Relaxed crystal structures

NaHf3N4 (Cmmm), relaxed in r2SCAN:
{"group": "Cmmm", "cell": {"a": 9.007, "b": 6.488, "c": 3.212}, "sites": [["Na", "2a", 0, 0, 0], ["Hf", "2b", 0.5, 0, 0], ["Hf", "4f", 0.25, 0.25, 0.5], ["N", "4g", 0.2565, 0, 0], ["N", "4j", 0, 0.2722, 0.5]]}
